Relaxed crystal structures

Ir2Te3 (Pbcn), relaxed in r2SCAN+rVV10:
{"group": "Pbcn", "cell": {"a": 9.551, "b": 6.767, "c": 6.88}, "sites": [["Ir", "8d", 0.1088, 0.2515, 0.0308], ["Te", "8d", 0.1503, 0.3896, 0.3939], ["Te", "4c", 0, 0.9574, 0.25]]}

HgTe (Cmce), relaxed in r2SCAN+rVV10:
{"group": "Cmce", "cell": {"a": 13.215, "b": 8.523, "c": 9.13}, "sites": [["Hg", "16g", 0.1375, 0.1782, 0.1555], ["Te", "8d", 0.2695, 0, 0], ["Te", "8f", 0, 0.3146, 0.3327]]}

IrAsTe (Pca21), relaxed in r2SCAN+rVV10:
{"group": "Pca2_1", "cell": {"a": 6.184, "b": 6.193, "c": 6.185}, "sites": [["Ir", "4a", 0.9893, 0.2645, 0.011], ["As", "4a", 0.3745, 0.6199, 0.3815], ["Te", "4a", 0.6184, 0.8641, 0.6256]]}
